Relaxed surfaces of IrZn3LiCu (P3m1)

Miller indices refer to the conventional cell with roughly a = 4.2 Å, c = 5.2 Å. A slab's termination, or an adsorbate's site, needn't be the most stable one. Unless it was free, the lattice is the bulk crystal's, which may come from another functional.

A (0001) slab (3 Cu, 3 Ir, 3 Li and 9 Zn atoms), relaxed in r2SCAN with the first 8 atoms held:
18
Lattice="4.1925 0 0 -2.0963 3.6309 0 0 0 28.8379" pbc="T T F"
Li 2.096 1.21 11.381
Zn 0 0 12.309
Cu 0 2.421 13.309
Zn 2.096 1.21 14.014
Ir 0 0 14.885
Zn 0 2.421 15.864
Li 2.096 1.21 16.529
Zn 0 0 17.457
Zn 0 0 7.276
Cu 0 2.421 8.269
Zn 2.096 1.21 8.789
Ir 0 0 9.741
Zn 0 2.421 10.767
Cu 0 2.421 18.389
Zn 2.096 1.21 19.213
Ir 0 0 20.024
Zn 0 2.421 20.869
Li 2.096 1.21 21.834

A (0001) slab (6 Cu, 6 Ir, 6 Li and 18 Zn atoms), relaxed in r2SCAN with the first 18 atoms held:
36
Lattice="4.1925 0 0 0 7.2617 0 0 0 29.7658" pbc="T T F"
Zn 0 2.421 11.644
Zn 2.096 6.051 11.644
Li 2.096 1.21 12.309
Li 0 4.841 12.309
Zn 0 0 13.236
Zn 2.096 3.631 13.236
Cu 0 2.421 14.237
Cu 2.096 6.051 14.237
Zn 2.096 1.21 14.941
Zn 0 4.841 14.941
Ir 0 0 15.813
Ir 2.096 3.631 15.813
Zn 0 2.421 16.792
Zn 2.096 6.051 16.792
Li 2.096 1.21 17.457
Li 0 4.841 17.457
Zn 0 0 18.385
Zn 2.096 3.631 18.385
Li 2.096 1.181 7.027
Zn 2.096 3.678 8.202
Zn 0 7.193 8.205
Cu 0 2.369 8.961
Cu 2.096 6.088 9.093
Zn 0 4.825 9.685
Zn 2.096 1.222 9.789
Ir 2.096 3.647 10.697
Ir 0 7.249 10.726
Cu 0 2.385 19.343
Cu 2.096 6.079 19.346
Zn 0 4.801 20.091
Zn 2.096 1.28 20.433
Ir 0 7.209 20.845
Ir 2.096 3.73 20.966
Zn 0 2.349 21.826
Zn 2.096 6.185 21.859
Li 0 4.828 22.736

A (10-10) slab (4 Cu, 4 Ir, 4 Li and 12 Zn atoms), relaxed in r2SCAN with the first 8 atoms held:
24
Lattice="4.1925 0 0 0 5.1486 0 0 0 27.6331" pbc="T T F"
Zn 0 2.542 12.001
Ir 0 5.119 12.001
Zn 2.096 0.95 13.211
Cu 2.096 3.543 13.211
Li 0 1.614 14.422
Zn 0 4.247 14.422
Zn 2.096 2.542 15.632
Ir 2.096 5.119 15.632
Li 0 1.404 6.871
Zn 0 4.095 7.361
Zn 2.096 2.47 8.26
Ir 2.096 5.054 8.345
Zn 0 0.907 9.507
Cu 0 3.467 9.691
Li 2.096 1.659 10.747
Zn 2.096 4.289 10.779
Zn 0 0.814 16.948
Cu 0 3.421 16.879
Zn 2.096 4.338 17.989
Li 2.096 1.777 18.096
Ir 0 4.739 19.354
Zn 0 2.147 19.841
Cu 2.096 3.352 20.222
Zn 2.096 0.712 20.388

A (01-11) slab (10 Cu, 10 Ir, 10 Li and 30 Zn atoms), relaxed in r2SCAN with the first 26 atoms held:
60
Lattice="6.6397 0 0 2.6473 7.9562 0 0 0 29.1561" pbc="T T F"
Zn 3.272 1.121 11.577
Zn 4.596 5.099 11.577
Ir 5.272 2.664 12.064
Ir 6.595 6.643 12.064
Zn 6.031 0.203 12.489
Zn 7.355 4.181 12.489
Li 1.231 1.8 13.094
Li 2.554 5.778 13.094
Zn 3.274 3.329 13.549
Zn 4.597 7.307 13.549
Cu 4.049 0.862 13.961
Cu 5.373 4.84 13.961
Zn 5.919 2.449 14.544
Zn 7.243 6.427 14.544
Ir 6.595 0.015 15.031
Ir 7.919 3.993 15.031
Zn 2.039 1.531 15.456
Zn 3.362 5.509 15.456
Li 3.878 3.128 16.062
Li 5.202 7.106 16.062
Zn 4.597 0.68 16.516
Zn 5.921 4.658 16.516
Cu 6.697 2.19 16.929
Cu 8.02 6.168 16.929
Zn 1.927 3.777 17.512
Zn 3.251 7.755 17.512
Li 5.249 7.095 7.069
Zn 5.988 4.584 7.832
Zn 4.7 0.684 7.852
Cu 8.051 6.098 8.139
Cu 6.8 2.197 8.258
Zn 2.125 3.71 8.368
Zn 3.203 7.752 8.516
Ir 2.557 1.279 9.119
Ir 3.907 5.389 9.118
Zn 4.59 2.891 9.3
Zn 6.03 6.817 9.52
Li 5.262 0.527 10.209
Li 6.602 4.364 10.166
Zn 8.59 5.982 10.633
Zn 0.67 1.982 10.694
Cu 2.749 3.508 10.949
Cu 4.046 7.484 10.989
Ir 2.598 1.351 17.989
Ir 3.89 5.328 18.041
Zn 5.97 6.847 18.318
Zn 4.676 2.864 18.376
Li 5.177 0.46 18.95
Li 6.475 4.498 18.98
Zn 0.674 1.995 19.498
Zn 2.03 5.946 19.681
Cu 2.775 3.472 19.951
Cu 4.094 7.501 19.966
Zn 3.292 1.152 20.578
Zn 4.527 5.083 20.661
Ir 6.517 6.658 20.725
Ir 5.332 2.652 20.816
Zn 5.794 0.19 21.311
Zn 7.187 4.323 21.322
Li 1.153 1.806 22.126

A (01-12) slab (5 Cu, 5 Ir, 5 Li and 15 Zn atoms), relaxed in r2SCAN with the first 6 atoms held:
30
Lattice="4.1925 0 0 0 8.9017 0 0 0 22.893" pbc="T T F"
Cu 2.096 0.058 11.36
Zn 0 4.498 11.375
Zn 0 1.453 11.485
Ir 2.096 2.945 11.474
Li 2.096 5.87 11.533
Zn 0 7.394 11.476
Zn 0 4.449 6.979
Li 2.096 8.861 7.081
Zn 0 7.205 7.198
Cu 2.096 3.135 7.278
Zn 0 1.723 7.369
Ir 2.096 5.795 7.457
Zn 2.096 1.509 9.266
Cu 0 5.964 9.336
Zn 2.096 7.447 9.347
Ir 0 8.89 9.274
Li 0 2.993 9.444
Zn 2.096 4.443 9.489
Cu 0 3.033 13.393
Zn 2.096 7.474 13.377
Zn 2.096 1.561 13.634
Zn 2.096 4.395 13.639
Ir 0 5.914 13.605
Li 0 8.807 13.642
Cu 2.096 6.119 15.443
Ir 2.096 8.847 15.505
Zn 0 1.436 15.612
Zn 0 4.332 15.588
Zn 0 7.436 15.863
Li 2.096 2.662 16.592

A (11-20) slab (5 Cu, 5 Ir, 5 Li and 15 Zn atoms), relaxed in r2SCAN:
30
Lattice="5.1486 0 0 0 7.2617 0 0 0 22.7051" pbc="T T F"
Li 1.371 2.364 6.614
Zn 2.46 7.234 7.058
Zn 4.004 2.326 7.175
Zn 1.009 5.021 7.168
Ir 5.017 0.014 7.339
Cu 3.583 4.909 7.267
Zn 2.509 3.563 9.13
Ir 5.108 3.628 9.127
Zn 1.045 1.278 9.187
Li 1.682 6.076 9.334
Cu 3.616 1.187 9.361
Zn 4.313 6.036 9.399
Ir 0.152 0.065 11.353
Li 1.843 2.394 11.353
Zn 4.485 2.477 11.353
Cu 3.452 4.727 11.353
Zn 0.865 4.772 11.353
Zn 2.698 7.22 11.353
Cu 3.616 1.187 13.344
Zn 4.313 6.036 13.306
Li 1.682 6.076 13.371
Zn 1.045 1.278 13.518
Zn 2.509 3.563 13.575
Ir 5.108 3.628 13.578
Ir 5.017 0.014 15.366
Cu 3.583 4.909 15.438
Zn 4.004 2.326 15.53
Zn 1.009 5.021 15.537
Zn 2.46 7.234 15.647
Li 1.371 2.364 16.091
